Relaxed structures: GaAs0.125P0.875/In0.3125Al0.5625Ga0.125P on GaAs(110)

Each layer is strained to the substrate's lattice, and an alloy is one quasirandom cell.

A superlattice of the two layers (Al18As4Ga36In10P60), relaxed in r2SCAN:
128
Lattice="7.9917 0 0 0 11.302 0 0 0 30.9092" pbc="T T T"
P 5.992 4.307 0.92
Ga 4.007 5.706 0.918
P 2.005 9.889 0.921
P 5.983 9.861 0.897
Ga 7.971 11.218 0.876
P 2.003 4.375 1.003
Ga 7.982 5.688 0.962
Ga 4.014 11.261 0.97
P 4.003 1.43 2.842
As 7.986 1.436 2.796
Ga 2.047 2.834 2.802
Ga 5.947 2.868 2.819
P 4.009 7.124 2.834
P 7.977 7.131 2.849
Ga 1.999 8.486 2.847
Ga 5.992 8.497 2.84
P 5.986 4.28 4.74
Ga 4.04 5.698 4.742
Ga 7.944 5.691 4.742
P 2.004 9.92 4.75
P 5.987 9.926 4.749
Ga 3.995 0.013 4.756
As 2.002 4.285 4.759
Ga 0.001 11.281 4.765
P 7.985 1.437 6.643
Ga 5.992 2.834 6.644
P 4.004 7.112 6.647
Ga 2.002 8.472 6.64
P 4.001 1.444 6.654
Ga 1.997 2.799 6.695
P 7.982 7.108 6.652
Ga 5.988 8.485 6.651
P 5.986 4.287 8.539
Ga 3.997 5.673 8.544
P 2.003 9.914 8.533
P 5.986 9.915 8.545
Ga 4.002 11.296 8.531
Ga 7.983 11.262 8.498
P 2.005 4.285 8.551
Ga 7.989 5.662 8.553
P 4.004 1.427 10.425
As 7.984 1.43 10.443
Ga 2.045 2.823 10.417
Ga 5.948 2.863 10.444
P 4.003 7.125 10.448
P 7.983 7.125 10.443
Ga 1.997 8.492 10.446
Ga 5.993 8.502 10.46
Ga 3.996 -0.001 12.334
As 2.004 4.313 12.349
P 5.986 4.311 12.337
Ga 7.945 5.7 12.342
Ga 4.041 5.71 12.36
P 2.006 9.899 12.371
P 5.985 9.9 12.404
Ga 0 11.263 12.403
P 4.007 1.517 14.156
P 7.979 1.513 14.204
Ga 5.991 2.871 14.226
Ga 2.002 8.412 14.24
Ga 2 2.834 14.285
P 4.005 7.054 14.308
P 7.982 7.06 14.286
Ga 5.989 8.426 14.295
P 1.997 9.808 16.128
In 4.019 0.009 16.18
In 7.97 0.011 16.239
P 1.989 4.241 16.212
P 6.004 4.211 16.199
Ga 4.013 5.588 16.21
Al 7.976 5.591 16.179
P 5.995 9.731 16.263
P 3.994 1.587 18.164
Al 1.984 2.883 18.173
Al 6.008 2.873 18.197
P 4.098 6.945 18.179
P 7.886 6.912 18.15
In 1.981 8.357 18.185
Al 6.011 8.355 18.18
P 0.002 1.502 18.3
P 1.997 4.363 20.021
Al 4.023 5.622 20.135
Al 7.965 5.623 20.13
P 6.096 9.749 20.115
In 4.03 11.256 20.112
Al 7.958 11.268 20.14
P 5.995 4.255 20.151
P 1.899 9.867 20.223
P 7.875 1.415 22.004
P 4.105 1.501 22.089
In 1.977 2.863 22.063
Al 6.008 2.867 22.079
P 0.002 6.999 22.087
P 3.999 7.024 22.074
Ga 1.985 8.38 22.08
Al 6.012 8.367 22.073
P 6.015 4.227 24.039
Ga 4.032 5.623 24.042
Al 7.971 5.619 24.045
P 2.001 9.78 23.972
P 1.992 4.332 24.13
P 5.995 9.67 24.056
In 4.032 11.272 24.076
In 7.959 11.27 24.072
P 3.996 1.591 26.034
Al 1.987 2.894 26.022
Al 6.009 2.882 26.033
P 4.107 6.947 26.023
P 7.881 6.921 26.018
In 1.985 8.352 26.044
Al 6.01 8.359 26.014
P 0.004 1.507 26.112
P 1.996 4.346 27.89
P 6.097 9.782 27.917
P 5.995 4.227 28.014
Al 4.025 5.618 27.977
Al 7.963 5.619 27.991
In 4.031 11.28 27.994
Al 7.959 11.287 27.964
P 1.899 9.895 28.055
P 7.88 1.343 29.898
In 1.973 2.821 29.915
P 0 7.056 29.912
P 3.996 7.088 29.87
Ga 1.984 8.446 29.933
Al 6.007 8.434 29.888
P 4.095 1.434 30.049
Al 6.006 2.828 29.952
